Relaxed surfaces of SnZrC2Ta2 (P-6m2)

Miller indices refer to the conventional cell with roughly a = 3.2 Å, c = 40.7 Å. A slab's termination, or an adsorbate's site, needn't be the most stable one. Unless it was free, the lattice is the bulk crystal's, which may come from another functional.

A (0001) slab (8 C, 4 Sn, 8 Ta and 4 Zr atoms), relaxed in r2SCAN with the first 19 atoms held:
24
Lattice="3.2132 0 0 -1.6066 2.7827 0 0 0 52.8397" pbc="T T F"
Zr 0 0 12.986
C 0 1.855 14.279
Ta 1.607 0.928 15.542
C 0 0 16.854
Ta 0 1.855 18.021
Ta 1.607 0.928 20.42
C 0 0 21.585
Ta 0 1.855 22.901
C 1.607 0.928 24.157
Zr 0 0 25.451
Sn 0 1.855 27.921
Zr 0 0 30.392
C 1.607 0.928 31.685
Ta 0 1.855 32.942
C 0 0 34.257
Ta 1.607 0.928 35.422
Ta 0 1.855 37.821
C 0 0 38.988
Ta 1.607 0.928 40.301
Sn 1.607 0.928 7.604
Sn 1.607 0.928 10.525
C 0 1.855 41.567
Zr 0 0 42.834
Sn 1.607 0.928 45.472

A (10-13) slab (32 C, 16 Sn, 32 Ta and 16 Zr atoms), relaxed in r2SCAN with the first 39 atoms held:
96
Lattice="3.2132 0 0 1.6066 41.6869 0 0 0 27.0213" pbc="T T F"
Ta 3.213 10.643 11.342
Ta 3.213 29.573 11.425
Ta 3.213 3.061 11.686
Ta 1.607 26.958 11.837
C 1.607 9.171 11.988
Zr 1.607 37.037 12.004
Zr 3.213 24.268 12.234
C 1.607 1.645 12.343
Sn 3.213 15.58 12.351
Ta 3.213 34.353 12.402
Ta 3.213 7.842 12.663
Zr 1.607 12.961 12.763
Ta 1.607 31.737 12.814
Zr 3.213 0.192 12.993
Sn 3.213 18.521 12.953
C 3.213 28.058 13.008
Ta 1.607 5.306 13.092
C 3.213 11.508 13.413
C 1.607 25.349 13.402
Sn 3.213 39.272 13.407
Sn 3.213 21.463 13.554
C 1.607 35.398 13.562
C 3.213 3.979 13.767
C 3.213 32.693 13.956
Ta 1.607 10.085 14.069
Ta 1.607 29.015 14.151
Ta 1.607 2.504 14.413
Ta 3.213 26.4 14.563
C 3.213 8.614 14.715
Zr 3.213 36.48 14.73
Zr 1.607 23.711 14.96
C 3.213 1.087 15.07
Sn 1.607 15.022 15.078
Ta 1.607 33.796 15.128
Ta 1.607 7.285 15.39
Zr 3.213 12.404 15.489
Ta 3.213 31.18 15.54
Sn 1.607 17.964 15.679
Zr 3.213 41.321 15.719
Sn 3.213 19.825 7.256
C 3.213 29.154 7.857
Sn 3.213 22.672 7.967
C 1.607 36.292 8.281
Ta 1.607 30.068 8.718
Zr 3.213 37.42 9.001
Ta 1.607 3.679 9.204
Ta 3.213 27.606 9.197
Zr 1.607 24.9 9.397
C 3.213 2.307 9.5
C 3.213 9.55 9.483
Sn 1.607 16.034 9.453
Ta 1.607 34.934 9.746
Sn 1.607 19.062 9.882
Ta 1.607 8.434 10.008
Zr 3.213 13.434 10.023
Zr 1.607 0.82 10.178
Ta 3.213 32.233 10.202
C 1.607 28.595 10.292
Sn 1.607 39.869 10.328
Ta 3.213 5.909 10.501
C 1.607 12.094 10.668
Sn 1.607 22.077 10.678
C 3.213 25.873 10.652
C 3.213 35.96 10.792
C 1.607 4.55 11.08
C 1.607 33.225 11.242
C 1.607 27.53 15.717
Ta 3.213 4.761 15.787
C 1.607 10.976 16.162
C 3.213 24.805 16.165
C 3.213 34.899 16.322
Sn 1.607 38.659 16.299
C 1.607 3.409 16.467
Sn 1.607 20.982 16.542
Ta 3.213 9.525 16.75
C 1.607 32.162 16.672
Ta 3.213 28.528 16.759
Ta 3.213 1.922 17.217
Ta 1.607 25.837 17.209
C 1.607 8.041 17.382
Zr 1.607 35.863 17.619
C 1.607 0.479 17.846
Ta 3.213 33.16 17.765
Ta 3.213 6.675 17.958
Sn 3.213 14.359 18
Zr 3.213 23.363 17.975
Zr 1.607 11.726 18.322
Ta 1.607 30.695 18.252
Ta 1.607 4.164 18.446
Zr 1.607 40.801 18.493
C 1.607 24.492 18.691
C 3.213 3.065 19.009
C 3.213 10.237 18.972
C 3.213 31.613 19.106
Sn 3.213 38.181 19.096
Ta 1.607 8.866 19.267

A (10-12) slab (32 C, 16 Sn, 32 Ta and 16 Zr atoms), relaxed in r2SCAN with the first 39 atoms held:
96
Lattice="3.2132 0 0 0 41.2199 0 0 0 26.6678" pbc="T T F"
Sn 1.607 22.583 11.238
C 0 2.728 11.341
Ta 1.607 8.933 11.25
Ta 0 30.158 11.334
Zr 1.607 37.645 11.418
Ta 0 6.43 11.845
C 1.607 12.64 11.755
Ta 1.607 27.576 11.918
Ta 0 34.993 11.993
Zr 1.607 1.321 12.085
Ta 0 11.264 12.504
Zr 0 24.919 12.492
C 1.607 5.151 12.607
Ta 1.607 32.41 12.577
Sn 0 39.967 12.671
C 0 28.751 13.014
C 1.607 36.112 13.081
C 1.607 9.839 13.246
Sn 0 16.257 13.184
Ta 0 3.722 13.348
Sn 0 19.232 13.59
C 1.607 26.075 13.586
C 0 33.439 13.653
Zr 1.607 13.671 13.768
Ta 0 8.557 14.007
Sn 0 22.207 13.995
C 1.607 2.352 14.098
Ta 1.607 29.782 14.091
Zr 0 37.269 14.175
C 0 12.265 14.513
Ta 1.607 6.055 14.602
Ta 0 27.2 14.675
Ta 1.607 34.617 14.75
Zr 0 0.945 14.842
Zr 1.607 24.543 15.249
Ta 1.607 10.888 15.261
Ta 0 32.034 15.334
C 0 4.775 15.364
Sn 1.607 39.592 15.428
Sn 0 16.859 7.357
Sn 0 19.984 7.791
C 0 29.487 7.805
C 1.607 36.654 7.753
C 1.607 10.402 7.949
Ta 0 4.549 8.096
Zr 1.607 14.326 8.186
Sn 0 22.982 8.365
Zr 0 37.828 8.397
C 1.607 3.205 8.485
Ta 0 9.335 8.571
Ta 1.607 30.459 8.6
C 0 13.04 8.946
Zr 0 1.764 9.246
Ta 1.607 6.861 9.235
Ta 0 28.033 9.246
Ta 1.607 35.396 9.305
Zr 1.607 25.317 9.641
Sn 1.607 40.36 9.556
Ta 1.607 11.647 9.669
C 0 5.54 9.902
Ta 0 32.728 9.938
Sn 1.607 16.614 10.243
C 1.607 29.099 10.269
C 0 36.489 10.281
C 0 10.229 10.503
Sn 1.607 19.627 10.507
Ta 1.607 4.108 10.644
C 0 26.405 10.809
C 1.607 33.789 10.908
Zr 0 14.059 10.992
C 1.607 28.404 15.752
C 0 35.796 15.864
C 0 9.443 15.961
Ta 1.607 3.329 16.197
Sn 1.607 15.796 16.241
Sn 1.607 18.87 16.264
C 0 25.715 16.379
C 1.607 33.091 16.399
Ta 1.607 8.123 16.629
Zr 0 13.221 16.624
Ta 0 29.47 16.725
C 0 1.93 16.91
Sn 1.607 21.91 17.081
Zr 1.607 36.866 17.067
Ta 0 5.647 17.293
C 1.607 11.775 17.393
Ta 1.607 26.812 17.353
Ta 0 34.163 17.423
Zr 1.607 0.594 17.616
Ta 0 10.425 17.781
C 1.607 4.582 17.916
Ta 1.607 31.734 18.072
Zr 0 24.394 18.283
Sn 0 39.261 18.327
C 1.607 25.57 18.92
C 0 32.708 18.863

A (10-11) slab (32 C, 16 Sn, 32 Ta and 16 Zr atoms), relaxed in r2SCAN with the first 36 atoms held:
96
Lattice="3.2132 0 0 1.6066 40.9371 0 0 0 26.0212" pbc="T T F"
Zr 1.607 25.658 11.028
C 3.213 13.358 11.12
C 1.607 29.517 11.291
C 1.607 3.44 11.374
Ta 1.607 7.168 11.628
C 1.607 34.237 11.613
Zr 1.607 38.094 11.875
Ta 1.607 12.035 11.959
C 3.213 26.885 12.041
Zr 3.213 2.087 12.211
Sn 1.607 17.063 12.302
Ta 3.213 30.619 12.296
C 3.213 5.943 12.474
Sn 1.607 20.059 12.506
Ta 3.213 35.487 12.627
Sn 1.607 23.054 12.71
C 3.213 10.663 12.796
Sn 3.213 40.496 12.969
Zr 3.213 14.522 13.058
Ta 1.607 28.082 13.053
Ta 1.607 4.568 13.31
Ta 1.607 32.949 13.384
Ta 1.607 9.436 13.642
C 1.607 36.677 13.638
Zr 3.213 25.469 13.804
C 1.607 13.169 13.896
C 3.213 3.251 14.15
C 3.213 29.328 14.067
Ta 3.213 6.979 14.404
C 3.213 34.048 14.389
Ta 3.213 11.846 14.736
Zr 3.213 37.905 14.652
C 1.607 26.696 14.818
Zr 1.607 1.897 14.987
Sn 3.213 16.874 15.078
Ta 1.607 30.429 15.072
Zr 3.213 14.625 7.474
Ta 1.607 28.469 7.759
Ta 1.607 5.124 8.005
Zr 3.213 25.979 8.115
Ta 1.607 33.267 8.197
Ta 1.607 9.689 8.33
C 1.607 13.378 8.257
C 1.607 37.101 8.254
C 3.213 3.792 8.472
C 3.213 29.688 8.494
C 3.213 34.373 8.852
Zr 3.213 38.226 8.935
Ta 3.213 7.492 8.975
Sn 3.213 17.185 9.037
Zr 1.607 2.406 9.327
Ta 3.213 12.237 9.279
C 1.607 27.036 9.288
Sn 3.213 23.346 9.604
Ta 1.607 30.783 9.555
C 1.607 6.167 9.772
Sn 3.213 20.229 9.789
Ta 1.607 35.742 9.765
Sn 1.607 40.776 9.87
C 1.607 10.836 10.086
Zr 1.607 14.741 10.236
Ta 3.213 28.242 10.329
Ta 3.213 4.776 10.59
Ta 3.213 33.12 10.722
C 3.213 36.927 10.827
Ta 3.213 9.617 10.919
C 1.607 5.731 15.237
Ta 1.607 35.337 15.357
Sn 3.213 19.859 15.484
C 1.607 10.455 15.569
Sn 3.213 22.864 15.671
Ta 3.213 27.849 15.902
Sn 1.607 40.278 15.908
Zr 1.607 14.252 15.973
Ta 3.213 32.794 16.137
Ta 3.213 4.347 16.178
Ta 3.213 9.233 16.392
C 3.213 36.542 16.415
C 3.213 12.975 16.723
Zr 1.607 25.386 16.794
C 1.607 29.196 16.89
C 1.607 3.003 16.987
Ta 1.607 6.698 17.113
C 1.607 33.903 17.181
Ta 1.607 11.492 17.405
C 3.213 26.531 17.433
Ta 3.213 30.297 17.549
Zr 1.607 37.7 17.616
Zr 3.213 1.734 17.802
C 3.213 5.697 17.815
Sn 1.607 16.693 17.841
Ta 3.213 35.117 17.922
C 3.213 10.339 18.057
Sn 1.607 19.662 18.197
Sn 1.607 22.664 18.387
Sn 3.213 40.168 18.76
